Relaxed structures: amorphous As45Ge18Te37

A learned potential made each cell by melting and quenching, and DFT then relaxed it at 0 K.

A cell of the glass, with its volume free (As44Ge18Te36), relaxed in r2SCAN+rVV10:
98
Lattice="14.3718 0 0 0 14.3718 0 0 0 14.3718" pbc="T T T"
Ge 4.612 7.01 0.038
Ge 8.481 0.94 0.102
As 10.817 5.668 0.212
Ge 1.807 4.43 0.351
Te 10.986 1.601 0.568
As 3.706 12.493 0.627
Te 0.781 6.796 0.662
Te 7.37 7.065 0.762
Te -0.001 2.462 1.074
As 5.449 10.684 1.181
Ge 9.124 11.87 1.34
Te 3.88 4.068 1.789
As 0.177 13.315 1.751
Ge 10.803 3.824 1.872
Te 4.204 0.307 1.971
As 11.47 8.691 2.192
As 1.977 11.644 2.311
Te 8.035 14.011 2.377
As 3.394 8.568 2.703
As 13.452 10.097 2.881
As 13.089 3.912 3.016
As 0.991 0.903 3.072
Te 9.336 9.915 3.136
Te 8.608 3.784 3.192
As 12.652 12.468 3.168
As 1.372 7.728 3.851
As 8.799 6.294 3.981
Te 5.427 7.369 3.966
Te 11.425 6.863 4.172
Te 13.096 1.673 4.413
Te 2.839 12.62 4.562
As 2.045 5.568 4.791
Ge 3.86 10.107 4.802
Te 6.61 11.245 4.906
As 13.369 9.962 5.348
As 13.734 12.424 5.457
As 6.318 13.864 5.453
As 1.372 9.377 5.692
Te 9.734 12.409 5.848
Ge 4.339 5.944 5.863
As 8.621 0.388 6.056
Te 3.548 2.506 6.407
As 6.15 2.719 6.425
Ge 8.799 5.631 6.361
Te 10.683 3.856 6.656
Te 0.367 5.528 6.773
As 9.516 7.928 7.071
As 11.919 13.089 7.085
As 6.559 4.989 7.405
Ge 6.382 10.407 7.43
Ge 1.196 7.847 7.626
As 3.932 10.099 7.565
As 5.171 13.61 7.627
As 11.939 10.812 8.014
Te 3.772 7.534 8.151
As 8.591 0.519 8.547
Ge 6.217 1.306 8.468
Te 7.335 8.233 8.488
As 0.005 11.056 8.477
Ge 9.608 2.754 8.76
Te 11.317 7.17 8.828
As 6.95 12.322 8.792
As 3.177 3.475 8.852
Te 0.903 2.175 9.159
As 2.426 13.142 9.183
As 0.205 8.922 9.649
Te 7.898 4.45 9.763
Ge 3.578 11.061 9.811
Te 10.475 11.164 10.137
As 4.786 2.239 10.322
As 0.243 12.725 10.319
Te 11.541 2.18 10.458
Ge 10.537 8.648 10.841
As 5.85 11.29 10.76
Ge 3.487 0.195 10.917
Te 1.153 5.886 10.925
As 2.213 9.404 11.044
As 11.273 4.637 11.339
As 0.494 2.504 11.741
As 8.227 8.502 11.725
Te 5.293 5.798 11.968
Te 5.551 13.47 12.166
Te 8.882 13.954 12.226
As 2.405 3.983 12.3
Te 0.95 11.246 12.355
Ge 7.778 6.236 12.591
Te 11.663 13.756 12.558
Te 12.402 8.619 12.714
Te 1.559 0.357 12.802
Ge 13.828 6.452 12.806
As 9.396 4.366 12.993
As 12.614 4.435 13.378
Te 4.5 9.493 13.402
Te 6.757 2.719 13.744
As 8.775 9.06 14.103
As 7.409 11.159 14.079
Ge 4.195 2.064 14.321
Te 11.42 11.602 14.354

A cell of the glass, with its volume free (As46Ge18Te38), relaxed in r2SCAN+rVV10:
102
Lattice="14.5223 0 0 0 14.5223 0 0 0 14.5223" pbc="T T T"
Te 8.73 9.461 0.036
As 7.651 5.723 0.104
As 3.595 6.03 0.171
Te 1.063 5.329 0.396
Te 12.777 13.79 0.409
Te 5.086 9.434 0.509
Te 11.304 6.241 0.791
As 8.463 0.077 0.942
As 7.244 2.242 0.977
As 9.082 3.937 1.147
As 4.865 4.075 1.233
As 6.36 13.242 1.246
As 2.549 9.355 1.26
Te 13.481 9.263 1.582
As 11.515 1.184 1.68
Te 3.061 2.353 2.106
As 3.342 7.281 2.299
Ge 10.8 8.317 2.476
Te 13.712 2.322 2.744
As 10.489 11.955 2.707
As 1.286 6.043 2.912
Te 6.427 10.259 2.939
Ge 12.809 11.173 3.266
Te 12.529 4.788 3.446
As 5.185 5.198 3.441
Te 5.228 14.287 3.364
Ge 8.544 4.519 3.535
As 2.78 10.482 3.476
Te 8.24 7.137 3.632
As 14.285 13.132 3.566
Ge 11.027 14.19 3.603
Ge 2.896 4.271 3.907
As 4.645 9.23 4.54
Te 8.864 0.626 4.71
As 6.558 3.555 4.709
As 11.955 7.665 4.687
As 10.524 3.699 4.802
Te 1.031 8.938 4.839
Te 9.849 11.028 5.101
As 6.482 12.717 5.125
As 1.653 12.726 5.159
As 12.711 13.808 5.33
Ge 13.736 1.514 5.375
As 12.3 10.036 5.409
Te 1.787 0.822 5.475
As 9.738 7.631 5.762
Te 0.167 4.919 6.299
Ge 2.625 3.724 6.407
Te 4.761 11.212 6.393
Ge 6.732 5.108 6.81
Te 3.908 6.096 6.844
Te 9.978 5.26 6.853
Ge 12.741 3.106 7.15
As 8.852 14.181 7.165
Te 6.214 14.493 7.151
As 1.52 9.619 7.391
Te 0.643 12.112 7.507
As 13.913 8.299 7.832
Te 6.346 8.725 7.995
Te 10.165 1.737 8.284
As 0.597 6.276 8.565
Te 6.702 3.039 8.786
Te 13.709 1.343 8.993
Te 3.004 1.167 9.134
Te 10.363 8.779 9.449
Ge 4.205 5.848 9.466
As 0.982 3.118 9.555
As 6.608 6.607 9.612
Ge 4.412 3.36 9.952
Te 13.297 5.113 9.997
Ge 12.929 8.982 10.017
Te 11.477 12.679 9.972
Ge 6.083 10.206 10.147
As 13.699 11.356 10.258
As 7.791 11.971 10.4
As 3.676 10.677 10.493
As 1.719 14.1 10.839
Ge 10.139 2.366 11.011
Te 2.455 7.003 11.034
Ge 9.922 10.823 10.987
Te 9.707 4.935 11.204
As 8.119 1.116 11.583
Te 6.428 8.126 11.794
Ge 3.504 12.702 11.878
As 1.105 3.211 12.035
As 5.486 14.112 12.087
Te 13.206 7.481 12.166
Ge 3.827 8.904 12.346
As 7.304 4.772 12.371
As 13.224 0.285 12.501
Te 3.753 3.043 12.492
Te 12.115 2.623 12.731
As 7.09 12.347 12.741
Te 14.439 11.428 12.781
As 1.119 0.901 12.869
As 6.808 2.5 13.086
As 9.003 13.935 13.122
As 10.501 11.001 13.436
As 9.504 7.107 13.602
Ge 12.634 9.681 13.598
As 4.728 0.085 14.43
Te 2.918 12.663 14.447

A cell of the glass, with its volume free (As44Ge18Te36), relaxed in r2SCAN+rVV10:
98
Lattice="14.3342 0 0 0 14.3342 0 0 0 14.3342" pbc="T T T"
As 7.103 7.305 0.041
Te 0.626 12.08 0.078
Te 3.802 9.04 0.398
Ge 3.204 1.805 0.485
Te 7.941 11.51 0.626
Te 11.733 3.956 0.688
Ge 9.135 8.077 1.122
As 4.422 3.886 1.176
Te 8.703 2.844 1.615
Ge 12.28 0.46 1.889
Ge 6.547 1.301 1.94
Ge 2.59 5.38 1.888
As 0.069 13.567 2.169
Ge 3.856 7.462 2.459
Te 13.953 8.464 2.595
As 8.513 9.884 2.611
Te 10.17 6.332 2.74
As 7.452 13.47 2.832
Te 6.227 6.402 2.882
Te 2.68 1.099 2.969
As 10.85 10.494 3.003
As 2.471 10.654 3.184
As 4.845 2.596 3.264
Te 5.017 11.475 3.306
Te 9.993 14.258 3.38
Te 13.038 2.307 3.554
Ge 11.638 8.238 3.808
Te 1.443 4.86 4.176
As 13.824 12.397 4.296
Ge 1.018 7.434 4.521
As 3.164 8.672 4.512
As 10.489 12.024 4.951
As 1.856 12.206 5.015
As 4.795 13.395 5.137
Ge 13.504 0.365 5.309
Te 7.758 3.279 5.282
As 7.243 13.822 5.253
As 11.893 4.888 5.528
Ge 6.33 5.527 5.526
As 8.141 11.502 5.672
As 11.66 7.304 6.131
Ge 9.617 4.59 6.559
Te 8.366 6.909 6.575
Te 1.268 1.113 6.701
Te 14.111 7.846 6.807
Te 11.41 0.353 6.923
As 1.643 10.631 6.915
As 5.248 12.531 7.438
As 13.334 4.399 7.539
Te 10.697 10.074 7.559
Te 3.716 7.174 7.762
As 14.076 11.987 7.799
As 5.214 5.003 7.925
As 5.376 0.617 8.018
As 3.045 3.752 7.959
As 8.689 11.699 8.125
Te 8.016 0.894 8.252
Ge 2.993 12.165 8.307
Ge 11.999 2.486 8.355
As 1.206 13.8 8.787
As 9.986 3.864 8.886
As 1.879 5.705 8.864
Te 6.836 9.968 8.993
As 11.744 5.638 9.07
Te 12.01 9.308 9.869
As 6.344 4.058 10.03
As 9.093 7.23 10.057
As 1.239 9.482 10.108
Ge 2.983 2.626 10.166
As 13.824 11.218 10.173
Te 11.071 13.253 10.177
Te 4.393 0.403 10.413
Te 13.221 1.428 10.473
Ge 8.759 0.105 10.637
Te 3.115 11.199 10.75
As 8.391 9.369 11.01
Ge 7.112 6.123 11.083
As 0.851 3.051 11.336
As 5.238 7.739 11.28
Te 12.158 4.958 11.671
Te 7.29 12.678 11.804
Te 4.529 3.911 11.881
Te 8.916 2.307 11.965
As 1.954 6.296 12.161
Ge 10.143 6.539 12.216
Te 0.524 8.513 12.412
As 6.567 9.179 12.728
Ge 9.396 11.185 12.778
As 11.306 12.796 12.839
Te 1.298 1.08 13.093
As 8.141 5.417 13.232
As 4.131 6.75 13.27
As 12.899 11.038 13.284
Te 11.012 8.591 13.723
As 11.795 1.534 14.05
Te 5.353 0.447 14.12
As 9.361 1.005 14.196
Te 0.759 5.282 14.324

A cell of the glass, with its volume free (As46Ge18Te38), relaxed in r2SCAN+rVV10:
102
Lattice="14.5078 0 0 0 14.5078 0 0 0 14.5078" pbc="T T T"
As 11.823 2.015 0.02
As 2.408 8.45 0.295
As 10.729 11.255 0.283
As 2.41 11.951 0.313
As 13.973 13.589 0.317
Te 8.714 3.796 0.57
As 0.172 6.079 0.581
Ge 12.794 7.715 0.737
Te 4.61 3.722 0.91
Ge 8.54 12.288 1.012
As 3.972 10.183 1.134
Te 10.356 7.034 1.434
Te 4.704 14.093 1.526
As 0.789 2.066 1.685
As 8.899 1.54 1.798
Te 13.82 9.922 1.764
Ge 14.244 4.239 2.146
Te 7.133 9.862 2.095
Te 12.279 13.942 2.31
Ge 6.633 0.895 2.682
As 12.086 3.431 3.008
Te 4.021 7.47 3.448
As 3.05 9.912 3.423
As 13.61 1.438 3.525
Te 5.351 3.128 3.54
As 9.184 13.14 3.478
As 10.818 9.805 3.809
As 10.003 7.45 4.015
Te 1.298 13.1 4.03
As 6.487 8.065 4.071
As 8.642 10.849 4.086
As 7.543 4.684 4.248
As 0.59 5.161 4.286
As 12.393 7.009 4.366
As 4.858 11.301 4.456
As 7.021 13.917 4.552
Ge 0.757 9.127 4.891
Te 9.175 2.859 5.137
As 12.764 4.697 5.128
As 14.121 11.409 5.06
Te 1.564 2.954 5.293
Te 11.583 0.264 5.672
Ge 3.172 12.592 5.787
As 5.726 9.491 5.937
As 11.25 10.201 6.189
As 7.499 1.138 6.273
As 13.009 8.477 6.312
Te 6.539 5.837 6.365
Te 3.994 0.511 6.459
As 7.849 10.659 6.478
As 9.369 8.696 6.86
Te 2.334 9.131 7.065
Ge 0.181 4.013 7.486
Te 2.29 5.841 7.501
As 14.318 11.757 7.492
Te 9.137 14.014 7.493
Te 11.922 2.285 7.557
As 14.243 14.218 7.552
As 2.207 11.608 7.825
As 6.869 4.025 8.245
Te 4.319 3.54 8.812
As 12.735 8.546 8.811
Ge 3.869 14.379 8.993
As 12.261 0.138 9.053
Ge 10.238 8.531 9.194
Te 5.182 12.105 9.16
Ge 1.403 14.378 9.381
Te 13.409 6.2 9.649
Te 6.026 8.068 9.576
Te 7.407 13.666 9.732
Ge 1.509 6.817 9.806
Te 0.845 2.479 9.917
Ge 7.17 5.759 9.994
Te 9.759 6.127 10.092
As 5.041 1.531 10.42
Te 9.326 2.604 10.498
Te 1.912 9.298 10.579
As 11.806 3.401 10.795
Te 9.933 10.681 10.764
As 13.178 1.314 11.042
Te 12.958 11.897 11.166
Te 0.933 13.265 11.727
Te 2.828 5.686 11.804
As 6.14 4.807 12.075
Ge 5.667 8.506 12.164
Te 3.188 1.801 12.35
Ge 3.242 8.166 12.509
Te 3.732 11.897 12.48
Ge 7.867 3.089 12.68
As 6.961 0.813 12.843
Te 12.223 8.193 12.755
As 10.722 0.433 12.931
Te 14.221 4.769 12.925
Te 6.366 10.835 13.108
As 11.672 4.116 13.172
As 9.952 9.518 13.187
Ge 12.005 12.915 13.464
Te 6.941 6.766 13.625
As 14.178 1.429 14.069
As 0.766 10.194 14.071
Ge 4.991 1.391 14.191
Ge 8.709 0.031 14.377

A cell of the glass, with its volume free (As44Ge18Te36), relaxed in r2SCAN+rVV10:
98
Lattice="14.3597 0 0 0 14.3597 0 0 0 14.3597" pbc="T T T"
Te 12.799 0.722 0.396
As 1.562 2.767 0.411
Te 4.178 7.784 0.407
Ge 8.308 7.446 0.725
As 11.053 9.827 0.662
As 0.112 8.404 0.811
As 3.763 14.207 0.792
Ge 4.183 10.401 0.911
As 5.717 1.43 1.048
As 8.914 1.684 1.1
Te 7.381 4.989 1.183
As 3.288 4.411 1.256
Te 13.813 4.767 1.446
As 10.671 7.512 1.43
As 11.268 2.515 1.481
Ge 1.004 10.667 1.625
As 13.341 12.137 1.957
As 8.517 11.046 2.088
As 2.133 1.253 2.299
As 7.384 8.839 2.6
As 4.234 2.587 2.698
As 12.211 10.106 2.835
Te 6.808 12.734 3.301
As 13.079 6.388 3.364
Te 3.024 10.747 3.369
Ge 2.473 5.145 3.49
As 1.042 7.134 3.69
As 9.571 8.136 3.651
As 10.178 0.008 3.985
As 10.376 4.515 4.01
As 10.091 10.547 4.016
Te 14.066 13.657 3.973
Te 4.842 6.03 4.192
Te 7.058 2.585 4.566
Ge 9.673 2.327 4.831
Te 1.593 3.087 4.912
As 12.703 4.458 4.893
Te 3.757 14.186 5.003
As 8.469 13.147 5.325
Ge 11.993 13.872 5.593
Te 0.795 10.787 5.662
As 9.383 5.813 5.945
Ge 0.776 7.117 6.119
As 7.607 0.883 6.441
Te 6.611 8.547 6.495
Te 12.8 8.2 6.628
As 4.199 1.867 6.692
Ge 11.728 5.819 6.718
Ge 4.531 6.862 6.662
As 5.255 12.767 6.683
Te 12.993 1.651 6.765
Te 2.602 8.743 7.025
Te 1.149 4.769 7.223
As 1.462 12.806 7.204
As 9.654 2.094 7.297
Te 11.155 12.076 7.341
As 8.388 4.227 7.557
As 5.818 0.442 8.011
As 3.53 11.949 8.282
Te 5.213 4.938 8.491
Te 2.492 1.605 8.644
Ge 7.145 8.269 9.013
Te 11.977 4.819 9.113
As 0.453 11.495 9.073
Ge 12.543 0.906 9.221
As 9.526 7.59 9.171
Ge 12.788 12.814 9.276
As 9.433 5.115 9.7
As 3.535 13.845 9.877
Te 8.946 13.562 9.988
Ge 1.141 6.633 10.069
As 5.251 7.049 10.078
Te 6.788 10.649 10.102
As 10.386 1.386 10.415
Te 3.02 4.831 10.761
Te 1.306 13.108 10.999
Te 13.853 2.099 11.084
Te 1.962 8.995 11.201
As 9.829 8.813 11.316
Te 6.99 2.409 11.844
Te 12.287 12.337 11.802
Te 6.612 5.868 11.97
Te 12.031 7.524 12.025
Ge 7.598 14.23 12.141
Ge 11.941 0.596 12.258
As 5.862 9.423 12.333
Te 0.922 5.46 12.618
Ge 7.879 8.01 12.706
Te 5.281 13.06 12.72
As 3.008 1.287 13.232
Ge 1.863 7.823 13.493
As 13.018 9.524 13.496
As 4.924 2.839 13.562
Ge 8.823 3.527 13.769
Te 2.25 11.516 13.837
Te 9.362 13.903 14.019
Te 11.505 4.511 14.107
As 6.342 11.107 14.101

A cell of the glass, with its volume free (As46Ge18Te38), relaxed in r2SCAN+rVV10:
102
Lattice="14.5746 0 0 0 14.5746 0 0 0 14.5746" pbc="T T T"
Ge 8.876 10.68 0.237
Te 6.388 1.614 0.357
Ge 12.831 7.806 0.461
Te 10.702 1.656 0.629
As 0.367 1.448 0.781
Ge 11.079 9.537 1.059
Te 8.381 5.404 1.211
Te 2.474 13.13 1.163
As 4.78 5 1.38
As 5.45 7.403 1.422
Ge 8.435 2.829 1.528
Ge 5.017 12.79 1.614
Ge 11.829 3.831 1.789
Te 12.923 11.356 1.763
Te 1.394 9.167 1.903
As 14.198 3.37 2.186
Te 8.932 12.646 2.203
As 14.253 7.254 2.396
As 2.524 5.212 2.463
As 6.053 0.261 2.644
Ge 3.32 7.528 2.69
As 4.611 10.625 2.733
Ge 10.623 14.536 2.745
Te 3.818 1.701 2.942
Te 10.334 8.41 3.285
As 12.992 14.143 3.429
As 1.652 13.01 3.633
As 5.652 4.486 3.695
As 13.575 1.924 4.032
As 8.575 2.916 3.998
As 10.608 4.363 3.964
Ge 12.815 8.432 4.022
Te 6.767 10.277 4.099
Te 7.155 6.52 4.228
As 13.603 10.753 4.225
As 9.192 0.647 4.624
As 2.983 11.109 4.559
As 3.411 5.048 4.792
As 2.89 0.255 4.875
As 3.903 7.457 5.122
As 6.289 12.666 5.08
As 11.557 11.509 5.463
As 12.127 3.214 5.611
As 1.515 8.068 5.614
Te 0.954 1.776 5.773
Te 0.524 5.655 5.898
As 12.701 13.743 5.854
Ge 10.978 1.051 6.258
Te 12.751 7.189 6.311
As 4.258 12.179 6.383
Te 7.2 4.002 6.584
Te 6.596 1.274 7.043
As 4.893 9.89 7.035
Te 8.097 12.558 6.973
Te 8.896 8.489 7.394
As 0.149 11.023 7.487
As 12.271 10.292 7.557
As 1.078 8.767 7.983
Ge 7.104 10.355 8.023
Te 3.119 3.424 8.293
Te 11.392 4.746 8.444
As 9.866 0.977 8.519
Ge 4.782 1.475 8.889
Ge 3.265 9.461 8.854
As 13.189 2.931 9.048
Te 10.805 12.009 8.965
As 1.565 14.248 8.977
As 3.987 13.726 9.345
Ge 9.404 3.289 9.382
Te 7.11 4.556 9.367
Te 4.105 7.058 9.429
Ge 0.722 12.019 9.688
As 0.153 5.954 9.861
Te 9.593 7.89 9.965
As 11.797 1.129 10.098
Te 6.994 10.75 10.57
Ge 9.589 10.447 10.774
As 3.226 4.013 10.854
Te 7.198 14.429 10.907
Te 13.209 7.811 11.01
Te 2.567 10.725 11.036
As 5.516 1.845 11.238
As 13.697 4.077 11.189
As 2.257 6.27 11.168
As 1.636 0.521 11.284
Te 13.345 12.483 11.333
Te 10.297 2.551 11.726
Ge 1.218 2.911 11.712
As 4.027 14.466 11.753
As 6.333 7.679 12.1
Te 6.411 5.056 12.482
Te 10.053 12.096 12.843
As 0.363 13.75 12.982
As 8.97 5.308 13.193
Te 0.049 8.567 13.267
Te 8.732 8.004 13.417
Ge 7.962 14.066 13.529
As 13.358 0.959 13.596
Te 4.35 8.248 13.719
Te 6.04 12.177 13.888
Te 2.218 2.911 14.095
Te 12.049 5.4 14.228
